Relaxed structures from a DFT study of perovskite SrSnO3; (001) film at -2% biaxial strain

They can include metastable forms, forms that only their symmetry keeps from distorting, and reference structures, such as a clean host or a free molecule. Many lattices were held, and may come from another functional. Learned potentials proposed many of the starting structures, and made any amorphous part.

A crystal, started in the perovskite structure (SrSnO3), loosely relaxed in PBEsol while clamped as a (001) film:
{"group": "Pnma", "cell": {"a": 5.605, "b": 8.224, "c": 5.605}, "sites": [["O", "4c", 0.0129, 0.25, 0.9352], ["O", "8d", 0.2046, 0.0349, 0.2957], ["Sn", "4a", 0, 0, 0], ["Sr", "4c", 0.032, 0.75, 0.5059]]}

A crystal, started in the perovskite structure (SrSnO3), loosely relaxed in PBEsol while clamped as a (001) film:
{"group": "C2/m", "cell": {"a": 7.927, "b": 7.927, "c": 5.708, "beta": 133.54}, "sites": [["O", "4g", 0, 0.3079, 0], ["O", "4h", 0, 0.2756, 0.5], ["O", "4i", 0.1727, 0, 0.9576], ["Sn", "4e", 0.25, 0.25, 0], ["Sr", "4i", 0.2438, 0.5, 0.4966]]}

A crystal, started in the perovskite structure (SrSnO3), relaxed in PBEsol while clamped as a (001) film:
{"group": "P2_1/m", "cell": {"a": 5.709, "b": 7.927, "c": 5.719, "beta": 92.17}, "sites": [["O", "2e", 0.0792, 0.25, 0.0287], ["O", "2e", 0.4212, 0.25, 0.5076], ["O", "4f", 0.2171, 0.5474, 0.2822], ["O", "4f", 0.2824, 0.535, 0.7819], ["Sn", "2a", 0, 0, 0], ["Sn", "2d", 0.5, 0, 0.5], ["Sr", "2e", 0.0079, 0.75, 0.5302], ["Sr", "2e", 0.4938, 0.75, 0.0323]]}

A crystal, started in the perovskite structure (SrSnO3), relaxed in r2SCAN+rVV10 while clamped as a (001) film:
{"group": "P2_1/m", "cell": {"a": 5.696, "b": 7.913, "c": 5.72, "beta": 92.24}, "sites": [["O", "2e", 0.0298, 0.25, 0.0731], ["O", "2e", 0.4917, 0.25, 0.427], ["O", "4f", 0.225, 0.0282, 0.725], ["O", "4f", 0.2747, 0.5478, 0.225], ["Sn", "2a", 0, 0, 0], ["Sn", "2d", 0.5, 0, 0.5], ["Sr", "2e", 0.0214, 0.75, 0.4951], ["Sr", "2e", 0.4791, 0.25, 0.9952]]}

A crystal, started in the perovskite structure (SrSnO3), relaxed in LDA while clamped as a (001) film:
{"group": "P2_1/m", "cell": {"a": 5.657, "b": 7.851, "c": 5.665, "beta": 92.19}, "sites": [["O", "2e", 0.08, 0.25, 0.0293], ["O", "2e", 0.4206, 0.25, 0.5071], ["O", "4f", 0.2171, 0.5481, 0.2822], ["O", "4f", 0.2823, 0.535, 0.7819], ["Sn", "2a", 0, 0, 0], ["Sn", "2d", 0.5, 0, 0.5], ["Sr", "2e", 0.008, 0.75, 0.5306], ["Sr", "2e", 0.4936, 0.75, 0.0329]]}
